Relaxed surfaces of PtSi (Pnma)

Miller indices refer to the conventional cell with roughly a = 5.6 Å, b = 3.6 Å, c = 5.9 Å. A slab's termination, or an adsorbate's site, needn't be the most stable one. Unless it was free, the lattice is the bulk crystal's, which may come from another functional.

A (211) slab (20 Pt and 20 Si atoms), relaxed in r2SCAN with the first 10 atoms held:
40
Lattice="6.9595 0 0 3.214 8.3453 0 0 0 23.8253" pbc="T T F"
Si 4.2 5.227 10.484
Si 5.974 3.118 11.264
Pt 0.517 0.987 11.825
Pt 2.124 5.212 11.767
Si 2.494 2.572 11.865
Pt 4.569 1.296 12.001
Si 5.807 8.056 11.96
Pt 6.176 5.416 12.058
Si 9.286 7.51 12.561
Si 4.101 5.401 13.341
Si 5.894 6.87 7.294
Si 9.312 6.42 7.667
Pt 5.796 0.616 7.807
Si 2.489 3.422 7.759
Pt 7.332 4.915 7.811
Pt 2.826 0.901 7.995
Pt 4.384 5.093 7.962
Si 5.907 2.972 8.196
Si 0.769 0.853 9.072
Si 4.388 0.327 9.718
Pt 3.936 2.934 9.771
Pt 5.658 7.037 9.82
Si 7.742 5.823 9.892
Pt 7.994 3.09 9.998
Pt 9.705 7.325 10.052
Pt 5.556 3.303 13.774
Pt 7.266 7.539 13.828
Si 7.518 4.805 13.933
Pt 2.643 3.592 14.005
Si 7.658 1.956 14.107
Pt 4.365 7.694 14.055
Si 4.318 1.43 14.754
Si 9.354 7.656 15.629
Pt 2.26 1.382 15.83
Pt 3.916 5.536 15.863
Pt 6.25 1.667 16.019
Pt 7.928 5.714 16.014
Si 5.812 7.207 16.067
Si 5.948 4.208 16.158
Si 2.407 3.758 16.531

A (212) slab (24 Pt and 24 Si atoms), relaxed in r2SCAN with the first 18 atoms held:
48
Lattice="8.1818 0 0 3.8549 8.2954 0 0 0 24.3464" pbc="T T F"
Pt 3.043 1.629 10.127
Pt 8.522 7.546 10.665
Si 6.111 7.467 10.804
Pt 7.081 3.172 11.065
Si 8.832 5.181 11.179
Si 10.915 7.136 11.39
Pt 0.629 0.849 11.504
Si 5.454 4.85 11.765
Pt 3.043 4.771 11.904
Pt 4.667 2.393 12.442
Si 2.256 2.314 12.582
Pt 7.081 6.314 12.842
Si 4.977 0.028 12.956
Si 7.06 1.983 13.167
Pt 8.811 3.992 13.282
Si 5.454 7.992 13.542
Pt 11.225 7.913 13.682
Pt 4.667 5.535 14.22
Si 6.034 1.075 7.189
Pt 8.508 1.168 7.28
Si 4.49 7.148 7.536
Si 2.706 0.973 7.755
Pt 2.712 5.586 7.77
Si 9.11 7.098 7.905
Pt 4.56 2.771 8.011
Pt 6.791 6.878 8.392
Si 6.118 4.398 8.781
Pt 8.515 4.505 8.948
Pt 6.997 0.05 9.378
Si 8.843 2.127 9.378
Si 2.717 3.991 9.497
Pt 4.521 6.013 9.831
Si 5.444 1.755 9.95
Si 10.448 5.409 14.397
Pt 3.189 1.151 14.516
Si 4.993 3.172 14.85
Si 7.048 5.037 14.969
Pt 8.894 7.114 14.969
Pt 7.376 2.658 15.398
Si 1.591 2.765 15.566
Pt 0.919 0.286 15.955
Pt 3.15 4.393 16.336
Si 6.781 0.066 16.442
Pt 4.998 1.577 16.576
Si 5.004 6.191 16.592
Si 3.219 0.016 16.811
Pt 7.384 5.996 17.066
Si 9.858 6.089 17.157

A (203) slab (28 Pt and 28 Si atoms), relaxed in r2SCAN with the first 24 atoms held:
56
Lattice="3.6102 0 0 0 20.6268 0 0 0 26.8717" pbc="T T F"
Pt 2.708 19.353 11.115
Si 0.903 0.618 11.64
Si 0.903 17.801 11.65
Pt 2.708 8.653 11.662
Si 2.708 2.814 11.991
Si 2.708 6.259 11.982
Pt 0.903 15.406 11.97
Pt 0.903 4.707 12.517
Pt 2.708 11.333 12.735
Pt 2.708 0.633 13.282
Si 0.903 9.781 13.27
Si 0.903 13.225 13.26
Pt 0.903 7.386 13.59
Si 2.708 15.421 13.611
Si 2.708 18.866 13.602
Pt 0.903 17.314 14.137
Pt 2.708 3.313 14.355
Si 0.903 1.761 14.89
Si 0.903 5.206 14.88
Pt 2.708 13.24 14.902
Si 2.708 7.401 15.231
Si 2.708 10.846 15.222
Pt 0.903 19.993 15.21
Pt 0.903 9.294 15.757
Pt 0.903 18.624 7.356
Pt 2.708 14.671 8.032
Si 0.903 13.111 8.201
Si 0.903 16.522 8.334
Si 2.708 18.956 8.734
Si 2.708 1.789 8.859
Pt 0.903 10.809 8.89
Pt 0.903 0.226 9.326
Pt 2.708 6.672 9.677
Si 0.903 5.154 9.778
Si 0.903 8.588 9.87
Pt 2.708 16.72 10.053
Pt 0.903 2.847 10.344
Si 2.708 10.771 10.342
Si 2.708 14.284 10.336
Pt 0.903 12.804 10.933
Pt 2.708 15.842 15.939
Pt 2.708 5.173 16.527
Si 0.903 14.362 16.536
Si 0.903 17.876 16.529
Pt 0.903 11.926 16.819
Si 2.708 20.059 17.002
Si 2.708 2.866 17.094
Pt 0.903 1.348 17.194
Pt 2.708 7.794 17.546
Si 0.903 6.231 18.012
Pt 2.708 17.837 17.982
Si 0.903 9.691 18.137
Si 2.708 12.125 18.538
Si 2.708 15.535 18.671
Pt 0.903 13.976 18.84
Pt 2.708 10.022 19.516

A (311) slab (28 Pt and 28 Si atoms), relaxed in r2SCAN with the first 22 atoms held:
56
Lattice="6.9595 0 0 1.3413 10.8294 0 0 0 25.855" pbc="T T F"
Si 2.327 7.694 10.742
Si 2.494 2.714 11.006
Pt 0.517 1.151 11.27
Pt 4.569 1.488 11.384
Si 3.934 10.754 11.648
Si 4.101 5.774 11.912
Pt 7.211 7.925 12.004
Pt 4.304 8.182 12.25
Si 7.414 10.333 12.343
Si 7.581 5.353 12.606
Pt 5.604 3.79 12.871
Pt 2.697 4.127 12.984
Si 0.72 2.564 13.249
Si 2.228 8.413 13.512
Pt 5.338 10.564 13.605
Si 4.2 2.143 13.943
Pt 2.431 10.821 13.851
Si 5.708 7.992 14.207
Pt 3.731 6.429 14.471
Pt 7.783 6.766 14.585
Si 5.807 5.203 14.849
Si 5.974 0.223 15.113
Si 4.052 8.681 7.318
Pt 2.824 0.219 7.66
Si 7.532 8.131 7.989
Pt 5.512 6.896 8.218
Pt 2.606 7.002 8.288
Si 7.599 5.383 8.425
Si 0.807 0.736 8.648
Pt 3.772 2.692 8.88
Si 4.06 5.045 8.953
Si 4.507 0.337 9.185
Pt 0.915 3.058 9.173
Pt 7.754 9.849 9.66
Pt 3.681 9.317 9.789
Si 5.751 3.174 10.086
Si 5.819 8.295 10.086
Pt 2.079 5.327 10.501
Pt 6.119 5.508 10.673
Pt 2.182 2.409 15.182
Pt 6.222 2.59 15.354
Si 2.55 4.743 15.769
Si 3.823 10.451 15.769
Pt 5.961 9.429 16.066
Pt 1.888 8.897 16.195
Pt 7.386 4.859 16.682
Si 3.794 7.58 16.67
Si 4.24 2.872 16.902
Pt 4.529 5.225 16.975
Si 7.494 7.181 17.207
Si 0.702 2.534 17.43
Pt 5.695 0.915 17.567
Pt 2.789 1.021 17.637
Si 2.11 10.615 17.866
Pt 5.477 7.698 18.195
Si 5.59 10.066 18.537

A (102) slab (16 Pt and 16 Si atoms), relaxed in r2SCAN with the first 14 atoms held:
32
Lattice="3.6102 0 0 0 12.7106 0 0 0 25.2906" pbc="T T F"
Si 2.708 5.919 10.917
Pt 2.708 11.048 11.017
Si 0.903 0.281 11.297
Si 2.708 2.504 11.365
Pt 0.903 4.448 11.645
Si 0.903 9.577 11.745
Pt 0.903 7.243 12.368
Pt 2.708 0.505 12.923
Si 2.708 10.882 13.546
Pt 2.708 3.3 13.646
Si 0.903 5.244 13.926
Si 2.708 7.467 13.994
Pt 0.903 9.411 14.274
Si 0.903 1.829 14.374
Pt 0.903 9.865 7.388
Si 2.708 1.096 8.361
Pt 2.708 6.057 8.586
Si 0.903 7.903 8.604
Si 2.708 10.392 8.702
Si 0.903 4.537 8.888
Pt 0.903 12.321 9.052
Pt 0.903 2.326 9.732
Pt 2.708 8.295 10.299
Pt 0.903 12.163 14.992
Pt 2.708 5.422 15.559
Pt 2.708 8.137 16.239
Si 2.708 3.211 16.402
Si 0.903 10.067 16.588
Pt 0.903 1.691 16.704
Si 2.708 12.556 16.686
Si 0.903 6.652 16.929
Pt 2.708 10.593 17.903

A (012) slab (20 Pt and 20 Si atoms), relaxed in r2SCAN with the first 16 atoms held:
40
Lattice="5.616 0 0 0 9.356 0 0 0 25.3078" pbc="T T F"
Si 1.81 8.348 10.554
Pt 2.769 6.108 10.674
Pt 5.577 6.533 11.19
Si 4.618 4.293 11.31
Si 0.998 2.277 11.702
Pt 0.039 0.037 11.822
Pt 2.847 0.462 12.338
Si 3.806 7.578 12.458
Si 1.81 5.562 12.85
Pt 2.769 3.322 12.97
Pt 5.577 3.747 13.486
Si 4.618 1.507 13.606
Si 0.998 8.847 13.998
Pt 0.039 6.607 14.118
Pt 2.847 7.032 14.634
Si 3.806 4.792 14.754
Si 1.045 7.507 7.287
Pt 5.499 5.388 7.56
Pt 2.742 5.936 7.84
Si 3.643 3.662 7.873
Si 1.974 1.79 8.229
Pt 2.819 8.826 8.46
Pt 0.077 9.219 8.786
Si 4.56 7.098 8.915
Pt 0.038 2.779 9.403
Si 1.154 4.906 9.408
Si 3.925 0.956 10.066
Pt 2.851 3.17 10.188
Pt 2.765 0.614 15.12
Si 1.691 2.827 15.242
Pt 5.578 1.005 15.905
Si 4.462 8.234 15.9
Si 1.056 6.041 16.393
Pt 5.539 3.921 16.522
Pt 2.797 4.314 16.848
Si 3.642 1.994 17.079
Si 1.973 0.122 17.435
Pt 2.874 7.203 17.468
Pt 0.117 7.751 17.748
Si 4.571 5.632 18.021

A (201) slab (20 Pt and 20 Si atoms), relaxed in r2SCAN with the first 14 atoms held:
40
Lattice="3.6102 0 0 0 13.1585 0 0 0 25.8628" pbc="T T F"
Pt 2.708 0.433 10.849
Pt 2.708 6.407 11.135
Si 2.708 8.94 11.085
Si 0.903 1.821 12.238
Pt 0.903 4.355 12.189
Pt 0.903 10.329 12.474
Si 2.708 11.943 12.773
Si 0.903 6.597 13.09
Pt 2.708 8.211 13.388
Si 2.708 3.56 13.625
Pt 2.708 1.026 13.674
Pt 0.903 12.132 14.728
Si 0.903 9.599 14.778
Pt 0.903 4.948 15.014
Si 0.903 12.722 7.226
Pt 0.903 1.941 7.298
Si 0.903 4.333 7.515
Pt 0.903 7.985 7.542
Si 2.708 9.496 7.648
Pt 2.708 5.716 8.147
Pt 2.708 11.734 8.494
Si 2.708 1.218 8.562
Si 0.903 7.131 9.671
Pt 0.903 9.761 9.728
Pt 0.903 2.627 10.021
Si 2.708 4.239 10.004
Si 0.903 11.996 10.519
Si 2.708 6.543 15.343
Pt 2.708 2.754 15.842
Si 0.903 1.142 15.859
Pt 2.708 8.779 16.135
Si 2.708 11.408 16.191
Si 0.903 4.163 17.3
Pt 0.903 6.805 17.368
Pt 0.903 12.823 17.716
Si 0.903 9.043 18.215
Si 2.708 1.048 18.348
Pt 2.708 10.554 18.321
Pt 2.708 3.44 18.565
Si 2.708 5.817 18.637

A (013) slab (24 Pt and 24 Si atoms), relaxed in r2SCAN with the first 16 atoms held:
48
Lattice="5.616 0 0 0 12.3572 0 0 0 23.4979" pbc="T T F"
Pt 0.039 6.092 10.587
Pt 2.769 12.271 10.587
Si 1.81 2.137 10.885
Si 3.806 4.191 10.875
Si 0.998 8.316 10.885
Si 4.618 10.37 10.875
Pt 5.577 0.236 11.173
Pt 2.847 6.415 11.173
Pt 0.039 2.928 12.325
Pt 2.769 9.107 12.325
Si 3.806 1.027 12.613
Si 0.998 5.152 12.623
Si 4.618 7.206 12.613
Si 1.81 11.33 12.623
Pt 2.847 3.25 12.911
Pt 5.577 9.429 12.911
Si 4.897 4.325 7.345
Si 3.527 10.503 7.345
Si 0.84 2.165 7.382
Pt 3.024 6.066 7.39
Si 1.968 8.343 7.382
Pt 5.4 12.245 7.39
Pt 2.596 0.377 7.702
Pt 0.212 6.556 7.702
Pt 2.747 3.093 8.812
Pt 0.061 9.272 8.812
Si 4.429 1.198 9.053
Si 1.678 5.214 9.072
Si 3.995 7.376 9.053
Si 1.13 11.392 9.072
Pt 5.564 3.326 9.515
Pt 2.86 9.505 9.515
Pt 2.756 6.017 13.983
Pt 0.052 12.195 13.983
Si 1.187 1.967 14.445
Si 4.486 4.129 14.426
Si 1.621 8.145 14.445
Si 3.938 10.308 14.426
Pt 2.869 0.071 14.686
Pt 5.555 6.249 14.686
Pt 3.02 2.787 15.796
Pt 5.404 8.966 15.796
Si 4.776 0.999 16.116
Pt 0.216 3.276 16.108
Si 3.648 7.178 16.116
Pt 2.592 9.455 16.108
Si 2.089 5.018 16.153
Si 0.719 11.197 16.153
